Relaxed point defects in Mg4Ta2O9 (P-3c1)

Each is one defect in a periodic cell, named by the atoms that it adds and removes. Nearby atoms may have rearranged, and its site needn't be the most stable one. Unless it was free, the lattice is the bulk crystal's, which may come from another functional.

One interstitial Ag atom (AgMg32O72Ta16, atomic moments summing to 0.8 μB), loosely relaxed in r2SCAN:
121
Lattice="10.3113 0 0 5.1556 8.9298 0 0 0 14.0305" pbc="T T T"
Mg 10.277 2.963 0.23
Mg 12.911 7.435 0.198
Mg 7.734 7.456 0.245
O 5.739 0.931 0.289
O 3.288 2.934 1.108
O 8.562 0.145 1.232
O 0.935 1.426 1.202
O 8.406 2.876 1.219
O 11.156 4.564 1.207
O 6.071 4.669 1.211
O 3.561 5.869 1.203
O 8.733 5.891 1.195
O 11.132 7.292 1.216
O 5.901 7.375 1.203
O 3.343 0.124 1.263
Ta 10.301 8.869 1.93
Ta 7.805 4.503 2.044
Ta 12.868 4.467 2.004
Ta 5.15 8.912 2.016
Ag 5.473 2.636 2.098
Mg 2.544 1.445 2.69
Mg 5.161 5.959 2.7
Mg 10.353 5.973 2.695
Mg 7.834 1.444 2.817
O 9.626 1.3 3.549
O 1.861 3.164 3.518
O 4.11 4.425 3.536
O 9.258 4.473 3.528
O 6.996 5.726 3.549
O 12.179 5.745 3.524
O 9.564 7.617 3.524
O 14.709 7.641 3.527
O 6.635 8.891 3.527
O 11.79 8.923 3.504
O 4.334 1.283 3.611
O 7.073 3.143 3.649
Mg 10.347 2.982 4.382
Mg 7.749 7.432 4.368
Mg 12.889 7.442 4.372
Mg 5.153 2.98 4.62
Ta 2.593 4.467 5.032
Ta 5.182 8.921 5.047
Ta 10.307 8.908 5.011
Ta 7.766 4.47 5.084
O 11.188 4.337 5.837
O 13.656 6.012 5.845
O 6.145 7.489 5.848
O 11.304 7.496 5.835
O 13.758 8.806 5.84
O 5.903 1.529 5.88
O 11.087 1.542 5.854
O 8.738 3.042 5.877
O 3.557 3.06 5.904
O 6.05 4.333 5.91
O 8.52 6.03 5.854
O 8.607 8.783 5.869
Mg 2.605 1.477 6.836
Mg 7.737 1.474 6.831
Mg 5.169 5.957 6.827
Mg 10.339 5.967 6.817
Mg 10.326 2.971 7.264
Mg 7.764 7.444 7.268
Mg 12.896 7.459 7.266
Mg 5.168 2.956 7.358
O 1.75 0.126 8.217
O 6.888 0.123 8.249
O 9.359 1.422 8.212
O 1.829 2.918 8.193
O 7.003 2.907 8.238
O 4.312 4.602 8.221
O 9.471 4.597 8.211
O 6.788 5.894 8.21
O 11.919 5.912 8.205
O 4.431 7.381 8.207
O 9.582 7.367 8.226
O 4.201 1.425 8.274
Ta 0.03 0.005 9.023
Ta 7.757 4.473 9.026
Ta 12.886 4.471 8.997
Ta 10.317 8.898 9.099
Mg 2.604 1.471 9.734
Mg 7.757 1.474 9.706
Mg 5.16 5.973 9.701
Mg 10.315 5.966 9.712
O 0.763 1.293 10.531
O 3.295 3.205 10.469
O 8.491 3.177 10.534
O 6.251 4.487 10.509
O 11.387 4.472 10.521
O 8.486 5.754 10.546
O 13.619 5.771 10.5
O 5.938 7.639 10.532
O 14.018 8.914 10.511
O 5.952 1.28 10.569
O 11.031 7.635 10.581
O 8.858 8.923 10.556
Mg 5.131 2.983 11.149
Mg 12.886 7.439 11.31
Mg 10.313 2.965 11.367
Mg 7.786 7.47 11.39
Ta 7.735 4.473 12.035
Ta 12.859 4.47 12.007
Ta 5.154 8.907 12.035
Ta 5.231 0.088 12.192
O 4.157 1.663 12.559
O 12.228 8.728 12.686
O 6.744 3.027 12.793
O 11.887 3.061 12.845
O 4.306 4.416 12.761
O 9.572 1.543 12.853
O 9.436 4.331 12.877
O 7.017 6.021 12.872
O 12.143 5.996 12.856
O 14.548 7.476 12.866
O 9.382 7.556 12.902
O 6.866 8.779 12.861
Mg 7.719 1.436 13.753
Mg 2.51 1.469 13.782
Mg 5.003 2.912 13.806
Mg 5.176 5.952 13.815
Mg 10.331 5.959 13.811

One interstitial Ag atom (AgMg72O162Ta36, charge +1), relaxed in r2SCAN:
271
Lattice="-15.4669 0 0 -7.7335 -13.3947 0 -7.7335 4.4649 14.0305" pbc="T T T"
Mg -12.884 -10.42 0.227
Mg -7.743 -10.427 0.214
Mg -10.312 -5.954 0.227
Mg -15.47 -5.942 0.214
Mg -5.16 -5.948 0.227
Mg -12.893 -1.493 0.228
Mg -7.722 -1.494 0.214
Mg -2.578 -1.49 0.224
O -17.036 -12.112 1.094
O -20.005 -10.439 1.085
O -17.095 -8.719 1.092
O -22.245 -11.985 1.189
O -11.914 -11.969 1.186
O -14.736 -10.48 1.202
O -9.562 -10.487 1.184
O -12.032 -8.802 1.19
O -6.915 -8.781 1.182
O -19.65 -7.52 1.202
O -14.462 -7.485 1.181
O -9.349 -7.504 1.188
O -17.302 -6.001 1.187
O -12.138 -6.015 1.187
O -6.987 -6.02 1.19
O -14.613 -4.338 1.184
O -9.452 -4.345 1.189
O -4.302 -4.334 1.187
O -17.073 -3.033 1.186
O -11.919 -3.042 1.191
O -6.762 -3.039 1.184
O -14.72 -1.56 1.187
O -9.563 -1.601 1.183
O -4.401 -1.561 1.186
O -12.018 0.141 1.204
O -6.853 0.119 1.186
O -1.729 0.125 1.186
Ta -20.699 -8.894 2.009
Ta -15.402 -8.885 2.009
Ta -10.311 -8.936 1.999
Ta -12.896 -4.465 1.999
Ta -7.73 -4.462 2
Ta -18.051 -4.445 2.002
Ta -10.304 -0.089 2.012
Ta -15.485 -0.018 2.002
Ta -5.133 -0.008 2.002
Ag -18.053 -10.443 2.25
Mg -20.673 -11.941 2.678
Mg -15.418 -11.934 2.674
Mg -10.308 -11.906 2.675
Mg -18.05 -7.389 2.676
Mg -12.853 -7.422 2.679
Mg -7.772 -7.42 2.68
Mg -15.468 -2.982 2.676
Mg -10.313 -3.024 2.681
Mg -5.16 -2.975 2.676
O -23.94 -12.106 3.508
O -13.615 -12.1 3.511
O -21.342 -10.216 3.51
O -11.054 -10.221 3.507
O -13.96 -8.912 3.514
O -8.815 -8.936 3.505
O -16.221 -7.665 3.509
O -21.395 -7.634 3.516
O -11.043 -7.64 3.51
O -13.644 -5.76 3.505
O -18.805 -5.743 3.512
O -8.488 -5.744 3.511
O -16.559 -4.471 3.508
O -11.407 -4.482 3.51
O -6.246 -4.464 3.508
O -18.792 -3.169 3.511
O -13.636 -3.179 3.507
O -8.478 -3.167 3.506
O -16.22 -1.296 3.51
O -11.047 -1.321 3.516
O -5.904 -1.286 3.509
O -13.984 -0.024 3.511
O -8.841 0.021 3.513
O -3.659 -0.004 3.511
O -18.859 -12.136 3.604
O -16.163 -10.259 3.595
O -19.123 -8.868 3.596
Mg -23.199 -10.423 4.347
Mg -15.472 -5.954 4.346
Mg -7.733 -1.486 4.348
Mg -12.875 -10.42 4.353
Mg -10.312 -5.955 4.353
Mg -20.631 -5.942 4.354
Mg -18.046 -1.489 4.352
Mg -12.896 -1.503 4.354
Mg -18.043 -10.413 4.701
Ta -20.632 -8.915 5.046
Ta -15.448 -8.93 5.045
Ta -10.305 -8.933 5.016
Ta -18.047 -4.466 5.02
Ta -12.895 -4.473 5.016
Ta -7.736 -4.459 5.016
Ta -15.467 -0.003 5.02
Ta -10.322 -0.015 5.049
Ta -5.156 0 5.019
O -24.804 -10.36 5.827
O -22.356 -9.057 5.829
O -12.024 -9.06 5.83
O -14.709 -7.367 5.829
O -9.562 -7.377 5.829
O -22.233 -5.884 5.83
O -17.078 -5.898 5.828
O -11.919 -5.893 5.829
O -19.765 -4.593 5.833
O -14.615 -4.596 5.827
O -9.455 -4.594 5.83
O -17.301 -2.913 5.832
O -12.146 -2.92 5.83
O -6.984 -2.908 5.827
O -19.652 -1.422 5.832
O -14.498 -1.427 5.832
O -9.337 -1.439 5.83
O -17.185 -0.132 5.833
O -6.88 -0.123 5.829
O -14.711 1.552 5.827
O -4.407 1.551 5.832
O -19.666 -10.326 5.911
O -14.482 -10.348 5.854
O -17.153 -9.059 5.911
O -19.89 -7.369 5.856
O -12.032 -0.149 5.858
O -9.582 1.527 5.912
Mg -23.205 -7.438 6.789
Mg -18.049 -7.431 6.819
Mg -12.882 -7.441 6.79
Mg -20.621 -2.973 6.788
Mg -15.473 -2.978 6.788
Mg -10.314 -2.984 6.788
Mg -18.043 1.483 6.788
Mg -12.898 1.479 6.819
Mg -7.724 1.485 6.819
Mg -23.203 -10.424 7.241
Mg -12.881 -10.421 7.249
Mg -10.312 -5.955 7.231
Mg -20.626 -5.945 7.25
Mg -15.47 -5.95 7.242
Mg -18.046 -1.489 7.244
Mg -7.729 -1.489 7.242
Mg -12.897 -1.497 7.25
Mg -18.046 -10.419 7.403
O -26.521 -10.492 8.193
O -21.377 -10.483 8.214
O -16.203 -10.49 8.238
O -24.056 -8.805 8.189
O -18.905 -8.788 8.237
O -13.745 -8.799 8.201
O -21.599 -7.505 8.201
O -16.434 -7.501 8.215
O -11.281 -7.506 8.195
O -23.951 -6.018 8.193
O -18.796 -6.016 8.208
O -13.643 -6.021 8.19
O -21.477 -4.327 8.192
O -16.33 -4.337 8.199
O -11.171 -4.339 8.193
O -19.016 -3.039 8.202
O -13.872 -3.043 8.192
O -8.704 -3.037 8.189
O -21.369 -1.551 8.199
O -16.217 -1.554 8.201
O -11.059 -1.559 8.201
O -18.904 0.128 8.201
O -13.751 0.124 8.208
O -8.592 0.122 8.214
O -16.438 1.421 8.199
O -11.296 1.416 8.238
O -6.124 1.424 8.208
Ta -25.776 -8.935 8.996
Ta -20.639 -8.927 9.028
Ta -15.456 -8.919 9.028
Ta -23.199 -4.462 8.994
Ta -18.046 -4.462 9.017
Ta -12.895 -4.466 8.994
Ta -20.62 -0.002 9.017
Ta -15.471 -0.003 9.017
Ta -10.308 -0.017 9.028
Mg -12.891 -7.451 9.678
Mg -23.193 -7.439 9.678
Mg -18.049 -7.44 9.702
Mg -20.618 -2.975 9.681
Mg -15.472 -2.973 9.681
Mg -10.319 -2.973 9.677
Mg -18.047 1.482 9.682
Mg -12.891 1.484 9.702
Mg -7.731 1.489 9.702
O -27.265 -8.944 10.507
O -22.114 -8.925 10.527
O -16.958 -8.93 10.533
O -25.023 -7.652 10.492
O -19.881 -7.638 10.533
O -14.717 -7.642 10.528
O -17.302 -5.756 10.527
O -12.161 -5.758 10.491
O -22.444 -5.745 10.504
O -24.684 -4.451 10.49
O -19.537 -4.462 10.526
O -14.387 -4.464 10.516
O -22.452 -3.169 10.515
O -17.299 -3.174 10.524
O -12.16 -3.17 10.503
O -19.878 -1.292 10.524
O -14.725 -1.294 10.526
O -9.571 -1.295 10.527
O -22.113 0.001 10.527
O -16.96 0 10.524
O -11.803 -0.004 10.533
O -19.875 1.29 10.526
O -14.723 1.289 10.527
O -9.567 1.29 10.532
O -17.299 3.168 10.516
O -12.145 3.174 10.532
O -6.985 3.175 10.534
Mg -25.779 -5.953 11.186
Mg -20.619 -5.954 11.359
Mg -15.474 -5.958 11.354
Mg -23.202 -1.481 11.354
Mg -18.046 -1.489 11.36
Mg -12.892 -1.485 11.359
Mg -20.624 2.973 11.361
Mg -15.462 2.973 11.354
Mg -10.312 2.977 11.366
Ta -25.772 -8.953 12.006
Ta -20.614 -8.932 12.035
Ta -15.472 -8.938 12.036
Ta -18.045 -4.465 12.031
Ta -12.916 -4.457 12.004
Ta -23.181 -4.447 12.004
Ta -20.623 -0.001 12.031
Ta -15.468 -0.001 12.031
Ta -10.316 0.009 12.035
O -24.056 -9.07 12.824
O -26.562 -7.38 12.767
O -21.36 -7.373 12.849
O -16.216 -7.38 12.846
O -24.144 -5.92 12.763
O -19.017 -5.886 12.848
O -13.871 -5.887 12.825
O -26.623 -4.55 12.759
O -16.327 -4.594 12.845
O -23.942 -2.906 12.826
O -18.789 -2.911 12.847
O -21.594 -1.425 12.845
O -16.443 -1.422 12.847
O -11.293 -1.416 12.849
O -24.062 -0.128 12.846
O -18.905 -0.134 12.847
O -13.752 -0.132 12.849
O -21.367 1.552 12.849
O -16.216 1.552 12.846
O -13.858 3.04 12.845
O -29.217 -9.07 12.85
O -18.9 -9.06 12.851
O -21.485 -4.591 12.851
O -13.64 -2.917 12.852
O -11.061 1.557 12.851
O -19.011 3.043 12.854
O -8.707 3.036 12.851
Mg -28.382 -7.455 13.78
Mg -23.174 -7.46 13.779
Mg -18.046 -7.441 13.806
Mg -20.607 -2.969 13.798
Mg -15.484 -2.967 13.798
Mg -25.778 -2.942 13.78
Mg -23.199 1.487 13.806
Mg -18.047 1.469 13.798
Mg -12.89 1.486 13.806
Mg -25.776 -5.938 13.876

One interstitial Ag atom (AgMg72O162Ta36, charge +2, atomic moments summing to 0.9 μB), relaxed in r2SCAN:
271
Lattice="-15.4669 0 0 -7.7335 -13.3947 0 -7.7335 4.4649 14.0305" pbc="T T T"
Mg -12.874 -10.416 0.22
Mg -7.749 -10.44 0.208
Mg -10.308 -5.951 0.228
Mg -15.466 -5.923 0.199
Mg -5.161 -5.933 0.216
Mg -12.894 -1.501 0.228
Mg -7.714 -1.488 0.214
Mg -2.579 -1.482 0.225
O -17.088 -8.715 1.078
O -22.218 -11.967 1.21
O -17.117 -11.981 1.189
O -11.918 -11.968 1.186
O -14.733 -10.47 1.194
O -9.562 -10.487 1.185
O -19.872 -10.446 1.173
O -12.034 -8.798 1.196
O -6.905 -8.798 1.168
O -19.651 -7.515 1.198
O -14.453 -7.466 1.164
O -9.341 -7.51 1.189
O -17.298 -5.994 1.184
O -12.133 -6.013 1.189
O -6.982 -6.03 1.199
O -14.609 -4.331 1.184
O -9.446 -4.338 1.191
O -4.302 -4.328 1.186
O -17.072 -3.025 1.186
O -11.91 -3.041 1.2
O -6.761 -3.036 1.186
O -14.716 -1.552 1.19
O -9.557 -1.574 1.181
O -4.41 -1.55 1.184
O -12.022 0.134 1.222
O -6.884 0.14 1.197
O -1.72 0.132 1.184
Ta -20.714 -8.855 2.008
Ta -15.384 -8.862 1.972
Ta -10.311 -8.939 2.001
Ta -12.895 -4.466 2.002
Ta -7.723 -4.462 2.001
Ta -18.051 -4.432 1.999
Ta -10.33 -0.115 2.05
Ta -15.48 -0.011 2.004
Ta -5.144 -0.001 2.002
Ag -18.063 -10.4 2.34
Mg -18.024 -7.361 2.649
Mg -20.676 -11.947 2.707
Mg -15.424 -11.946 2.675
Mg -10.309 -11.908 2.673
Mg -12.844 -7.422 2.68
Mg -7.786 -7.412 2.681
Mg -15.465 -2.977 2.675
Mg -10.31 -3.046 2.685
Mg -5.161 -2.971 2.676
O -23.939 -12.106 3.508
O -13.627 -12.097 3.512
O -16.263 -10.285 3.54
O -21.332 -10.202 3.515
O -11.052 -10.222 3.509
O -19.055 -8.914 3.542
O -13.992 -8.941 3.5
O -8.809 -8.935 3.509
O -16.212 -7.669 3.498
O -21.358 -7.642 3.499
O -11.041 -7.643 3.513
O -13.644 -5.77 3.506
O -18.801 -5.746 3.505
O -8.487 -5.746 3.513
O -16.559 -4.467 3.505
O -11.408 -4.489 3.516
O -6.243 -4.467 3.507
O -18.793 -3.17 3.51
O -13.637 -3.185 3.513
O -8.476 -3.172 3.507
O -16.219 -1.29 3.508
O -11.054 -1.329 3.514
O -5.911 -1.283 3.506
O -13.983 -0.028 3.521
O -8.851 0.014 3.526
O -3.67 -0.001 3.506
O -18.869 -12.149 3.641
Mg -23.215 -10.433 4.348
Mg -15.471 -5.938 4.343
Mg -18.049 -1.487 4.35
Mg -12.878 -10.427 4.353
Mg -10.31 -5.959 4.36
Mg -20.619 -5.935 4.357
Mg -12.907 -1.512 4.368
Mg -7.73 -1.494 4.353
Mg -18.047 -10.46 4.779
Ta -15.459 -8.903 5.038
Ta -10.31 -8.935 5.02
Ta -18.042 -4.465 5.018
Ta -12.893 -4.478 5.021
Ta -7.734 -4.464 5.02
Ta -15.47 -0.007 5.025
Ta -5.161 -0.003 5.021
Ta -20.656 -8.944 5.057
Ta -10.321 -0.031 5.076
O -24.803 -10.359 5.829
O -14.511 -10.35 5.816
O -22.353 -9.054 5.842
O -12.034 -9.061 5.826
O -19.875 -7.393 5.815
O -14.714 -7.377 5.837
O -9.562 -7.383 5.833
O -22.227 -5.897 5.821
O -17.073 -5.904 5.82
O -11.919 -5.9 5.834
O -19.761 -4.602 5.831
O -14.615 -4.604 5.829
O -9.451 -4.601 5.834
O -17.3 -2.915 5.831
O -12.147 -2.926 5.834
O -6.981 -2.914 5.827
O -9.337 -1.459 5.833
O -19.653 -1.423 5.829
O -14.502 -1.43 5.838
O -17.189 -0.132 5.831
O -6.885 -0.128 5.829
O -14.711 1.556 5.825
O -4.415 1.553 5.831
O -19.679 -10.334 5.919
O -17.155 -9.067 5.908
O -12.033 -0.162 5.869
O -9.583 1.505 5.947
Mg -23.213 -7.429 6.805
Mg -18.048 -7.433 6.822
Mg -12.875 -7.443 6.803
Mg -20.618 -2.976 6.789
Mg -15.474 -2.982 6.794
Mg -10.316 -2.996 6.799
Mg -18.048 1.482 6.792
Mg -12.906 1.464 6.837
Mg -7.718 1.48 6.83
Mg -12.882 -10.422 7.248
Mg -10.312 -5.958 7.239
Mg -20.624 -5.947 7.247
Mg -18.046 -1.489 7.246
Mg -7.727 -1.495 7.25
Mg -23.212 -10.433 7.258
Mg -15.473 -5.945 7.253
Mg -12.899 -1.506 7.264
Mg -18.042 -10.424 7.459
O -26.52 -10.489 8.196
O -21.38 -10.483 8.215
O -16.195 -10.49 8.244
O -24.055 -8.805 8.197
O -18.909 -8.786 8.236
O -13.744 -8.802 8.197
O -21.596 -7.506 8.194
O -16.434 -7.505 8.211
O -11.279 -7.507 8.202
O -23.95 -6.019 8.198
O -18.795 -6.019 8.201
O -13.642 -6.024 8.196
O -21.476 -4.33 8.188
O -16.33 -4.338 8.201
O -11.171 -4.344 8.2
O -19.016 -3.042 8.199
O -13.874 -3.049 8.2
O -8.705 -3.039 8.193
O -21.366 -1.551 8.199
O -16.218 -1.557 8.203
O -11.059 -1.564 8.205
O -18.903 0.129 8.2
O -13.753 0.12 8.213
O -8.59 0.118 8.219
O -16.441 1.417 8.203
O -11.301 1.411 8.246
O -6.123 1.427 8.204
Ta -25.775 -8.936 9.004
Ta -20.644 -8.926 9.031
Ta -15.451 -8.915 9.033
Ta -23.195 -4.462 8.995
Ta -18.048 -4.463 9.016
Ta -12.893 -4.47 9.001
Ta -20.619 -0.001 9.016
Ta -15.475 -0.008 9.022
Ta -10.307 -0.024 9.033
Mg -12.886 -7.45 9.684
Mg -23.195 -7.436 9.685
Mg -18.048 -7.44 9.704
Mg -20.614 -2.973 9.68
Mg -15.47 -2.977 9.687
Mg -10.316 -2.975 9.683
Mg -18.045 1.484 9.686
Mg -12.892 1.483 9.71
Mg -7.729 1.49 9.708
O -27.264 -8.94 10.516
O -22.116 -8.921 10.53
O -16.954 -8.928 10.534
O -25.022 -7.651 10.503
O -19.882 -7.637 10.533
O -14.712 -7.64 10.531
O -17.3 -5.757 10.526
O -12.159 -5.76 10.502
O -22.441 -5.744 10.505
O -24.681 -4.451 10.495
O -19.534 -4.462 10.525
O -14.384 -4.47 10.528
O -22.448 -3.168 10.513
O -17.298 -3.175 10.524
O -12.157 -3.172 10.509
O -19.875 -1.289 10.523
O -14.726 -1.293 10.531
O -9.571 -1.294 10.531
O -22.109 0.004 10.525
O -16.959 0.002 10.528
O -11.802 -0.004 10.537
O -19.873 1.293 10.526
O -14.724 1.291 10.53
O -9.568 1.293 10.533
O -17.297 3.172 10.53
O -12.146 3.177 10.534
O -6.982 3.179 10.538
Mg -25.775 -5.95 11.193
Mg -23.198 -1.477 11.349
Mg -20.615 -5.951 11.358
Mg -15.473 -5.96 11.357
Mg -18.044 -1.489 11.36
Mg -12.892 -1.484 11.359
Mg -20.621 2.974 11.364
Mg -15.459 2.976 11.36
Mg -10.311 2.98 11.368
Ta -25.775 -8.947 12.017
Ta -20.61 -8.926 12.037
Ta -15.468 -8.941 12.039
Ta -18.039 -4.464 12.028
Ta -12.91 -4.455 12.01
Ta -23.175 -4.443 12
Ta -20.619 0.003 12.029
Ta -15.469 0.007 12.033
Ta -10.316 0.017 12.037
O -26.559 -7.377 12.79
O -16.207 -7.378 12.849
O -24.138 -5.916 12.77
O -19.013 -5.884 12.849
O -16.319 -4.599 12.844
O -26.619 -4.548 12.773
O -23.934 -2.899 12.822
O -18.78 -2.91 12.848
O -21.591 -1.42 12.841
O -11.292 -1.411 12.85
O -24.06 -0.121 12.845
O -18.903 -0.133 12.85
O -16.214 1.562 12.849
O -13.862 3.05 12.849
O -29.215 -9.068 12.859
O -18.898 -9.056 12.852
O -24.069 -9.047 12.864
O -21.357 -7.368 12.851
O -13.842 -5.883 12.867
O -21.48 -4.586 12.852
O -13.637 -2.914 12.857
O -16.441 -1.416 12.851
O -13.752 -0.127 12.851
O -21.364 1.554 12.852
O -11.062 1.563 12.854
O -19.011 3.047 12.863
O -8.707 3.04 12.854
Mg -28.37 -7.466 13.792
Mg -23.168 -7.442 13.78
Mg -18.045 -7.439 13.802
Mg -20.595 -2.961 13.786
Mg -15.486 -2.963 13.786
Mg -25.766 -2.931 13.759
Mg -23.198 1.494 13.804
Mg -18.045 1.469 13.794
Mg -12.89 1.493 13.803
Mg -25.76 -5.93 13.891

One interstitial B atom (BMg32O72Ta16, charge +1), loosely relaxed in r2SCAN:
121
Lattice="10.3113 0 0 5.1556 8.9298 0 0 0 14.0305" pbc="T T T"
Mg 5.156 2.976 0.24
Mg 10.32 3.084 0.239
Mg 7.824 7.38 0.239
Mg 12.792 7.394 0.239
Ta 5.155 8.929 0.803
O 8.438 0.11 1.091
O 1.031 1.565 1.092
O 5.997 7.252 1.092
O 3.401 0.129 1.204
O 6.09 1.431 1.184
O 3.351 2.939 1.182
O 8.5 2.88 1.203
O 6.027 4.558 1.184
O 11.212 4.639 1.186
O 8.724 5.83 1.185
O 3.568 5.92 1.204
O 11 7.389 1.186
Ta 5.128 0.023 2.017
Ta 7.727 4.426 2.017
Ta 2.614 4.476 2.017
Mg 7.808 1.423 2.661
Mg 2.485 1.454 2.661
Mg 5.175 6.047 2.66
Mg 10.312 5.953 2.681
B 5.154 8.922 2.981
O 6.633 0.004 3.515
O 4.364 1.287 3.518
O 7.016 3.134 3.519
O 1.845 3.182 3.516
O 9.239 4.443 3.522
O 4.089 4.506 3.517
O 6.992 5.741 3.516
O 12.155 5.778 3.522
O 9.541 7.637 3.522
O 1.377 0.008 3.622
O 9.613 1.184 3.625
O 4.478 7.731 3.622
Mg 5.156 2.976 4.329
Mg 10.333 2.963 4.36
Mg 7.712 7.429 4.361
Mg 12.89 7.465 4.362
Ta 7.748 4.447 5.022
Ta 12.898 4.486 5.022
Ta 10.289 8.926 5.021
Ta 0.003 0.001 5.277
O 5.88 1.547 5.841
O 8.72 3.022 5.843
O 3.556 3.064 5.841
O 6.032 4.318 5.841
O 11.183 4.342 5.841
O 8.48 6.005 5.84
O 13.645 6.04 5.843
O 11.274 7.513 5.84
O 8.571 8.797 5.844
O 11.088 1.582 5.934
O 6.135 7.469 5.935
O 13.713 8.812 5.937
Mg 2.621 1.511 6.809
Mg 7.693 1.513 6.81
Mg 5.155 5.906 6.809
Mg 10.312 5.953 6.778
Mg 5.157 2.976 7.241
Mg 10.321 3.003 7.263
Mg 7.751 7.421 7.262
Mg 12.863 7.436 7.265
O 1.716 0.124 8.218
O 6.869 0.132 8.228
O 4.178 1.43 8.214
O 9.348 1.423 8.218
O 1.837 2.915 8.228
O 6.985 2.902 8.214
O 4.306 4.597 8.214
O 9.457 4.595 8.205
O 6.763 5.881 8.227
O 11.916 5.892 8.206
O 4.406 7.381 8.219
O 9.563 7.372 8.204
Ta 0.001 -0.001 8.997
Ta 7.742 4.458 9.02
Ta 12.892 4.475 9.02
Ta 10.302 8.926 9.02
Mg 2.589 1.508 9.692
Mg 7.712 1.487 9.691
Mg 5.168 5.935 9.692
Mg 10.312 5.953 9.671
O 3.636 0 10.537
O 5.884 1.289 10.528
O 11.055 1.306 10.542
O 8.495 3.148 10.537
O 3.331 3.189 10.53
O 6.254 4.451 10.529
O 11.412 4.49 10.521
O 8.494 5.733 10.52
O 3.338 5.781 10.537
O 5.916 7.632 10.543
O 11.03 7.636 10.521
O 13.965 8.921 10.543
Mg 5.156 2.976 11.365
Mg 10.336 3.02 11.364
Mg 7.759 7.399 11.364
Mg 12.84 7.441 11.363
Ta 0 0.001 11.919
Ta 5.136 0.005 12.026
Ta 7.74 4.444 12.026
Ta 2.593 4.479 12.027
O 4.407 1.561 12.845
O 6.757 3.035 12.845
O 11.916 3.061 12.811
O 4.306 4.332 12.844
O 9.466 4.323 12.842
O 7.006 6.009 12.811
O 12.146 6.035 12.843
O 9.324 7.5 12.842
O 12.014 8.787 12.811
O 9.585 1.479 12.965
O 14.552 7.562 12.968
O 6.799 8.819 12.966
Mg 7.652 1.493 13.802
Mg 2.624 1.556 13.803
Mg 5.193 5.879 13.802
Mg 10.312 5.953 13.808

One interstitial B atom (BMg32O72Ta16, charge +2, atomic moments summing to 0.7 μB), loosely relaxed in r2SCAN:
121
Lattice="10.3113 0 0 5.1556 8.9298 0 0 0 14.0305" pbc="T T T"
Mg 12.851 7.399 0.247
Mg 5.198 2.998 0.255
Mg 10.271 3.195 0.266
Mg 7.743 7.438 0.292
O 0.885 1.494 1.045
O 8.475 0.087 1.247
O 3.412 0.176 1.195
O 6.108 1.438 1.198
O 3.336 2.926 1.204
O 8.485 2.907 1.189
O 6.025 4.58 1.193
O 11.189 4.664 1.192
O 3.56 5.885 1.189
O 8.711 5.87 1.166
O 5.944 7.29 1.231
O 11.02 7.395 1.161
Ta 5.147 0.01 2.012
Ta 7.744 4.463 2.017
Ta 12.897 4.484 2.024
Ta 15.371 8.802 2.022
Mg 2.604 1.487 2.722
Mg 7.718 1.485 2.706
Mg 5.174 5.9 2.691
Mg 10.315 5.965 2.675
O 1.468 0.004 3.464
O 4.416 1.296 3.523
O 9.57 1.28 3.49
O 6.99 3.172 3.516
O 12.134 3.165 3.496
O 4.066 4.451 3.52
O 9.231 4.465 3.497
O 6.997 5.746 3.514
O 12.146 5.755 3.516
O 4.38 7.586 3.491
O 9.554 7.643 3.497
O 11.786 8.92 3.514
Mg 10.307 2.98 4.325
Mg 7.726 7.444 4.322
Mg 5.162 2.971 4.358
Mg 12.874 7.436 4.36
Ta 10.319 0.02 5.006
Ta 2.583 4.464 5.023
Ta 7.736 4.461 5.019
Ta 10.307 8.925 5.019
O 5.894 1.548 5.837
O 11.067 1.546 5.836
O 3.552 3.043 5.836
O 8.714 3.031 5.814
O 6.023 4.329 5.838
O 11.172 4.33 5.823
O 8.487 6.016 5.822
O 13.634 6.014 5.846
O 6.118 7.506 5.81
O 11.287 7.506 5.833
O 8.581 8.795 5.815
O 13.761 8.798 5.827
Mg 7.72 1.49 6.75
Mg 2.602 1.492 6.763
Mg 5.162 5.944 6.763
Mg 10.318 5.951 6.76
Mg 5.16 2.975 7.242
Mg 10.324 3.001 7.198
Mg 7.749 7.413 7.194
Mg 12.888 7.438 7.241
O 1.739 0.113 8.156
O 6.872 0.121 8.215
O 4.176 1.419 8.2
O 9.34 1.436 8.161
O 1.824 2.892 8.211
O 6.995 2.895 8.203
O 4.302 4.593 8.203
O 9.461 4.579 8.182
O 6.773 5.877 8.202
O 11.921 5.884 8.2
O 4.422 7.393 8.244
O 9.555 7.366 8.189
Ta 0.038 0.062 8.899
Ta 2.576 4.455 9.003
Ta 7.753 4.451 8.999
Ta 10.293 8.916 8.995
Mg 5.156 5.903 9.639
Mg 10.327 5.927 9.638
Mg 2.594 1.505 9.683
Mg 7.686 1.498 9.65
O 3.633 0.013 10.531
O 11.011 1.228 10.5
O 5.885 1.28 10.521
O 8.491 3.122 10.544
O 3.326 3.172 10.531
O 6.263 4.455 10.527
O 11.417 4.463 10.511
O 8.528 5.694 10.502
O 3.333 5.757 10.521
O 10.993 7.623 10.524
O 13.915 8.903 10.547
O 5.972 7.58 10.552
Mg 10.354 2.986 11.329
Mg 7.866 7.347 11.29
Mg 5.161 2.98 11.356
Mg 12.761 7.359 11.351
Ta 5.033 8.679 11.804
Ta 5.166 0.029 12.018
Ta 7.726 4.446 12.025
Ta 2.599 4.466 12.029
O 4.459 1.591 12.839
O 11.92 3.046 12.843
O 9.463 4.324 12.828
O 12.109 6.011 12.828
O 7.002 6.055 12.804
O 14.465 7.4 12.824
O 9.262 7.577 12.843
O 12.039 8.783 12.827
O 6.802 3.021 12.863
O 4.308 4.326 12.854
O 1.461 0.114 13.121
O 9.737 1.374 13.08
Mg 2.755 1.622 13.823
Mg 5.184 5.91 13.849
Mg 10.284 6.011 13.784
B 0.462 0.793 13.922
Mg 7.701 1.456 13.887
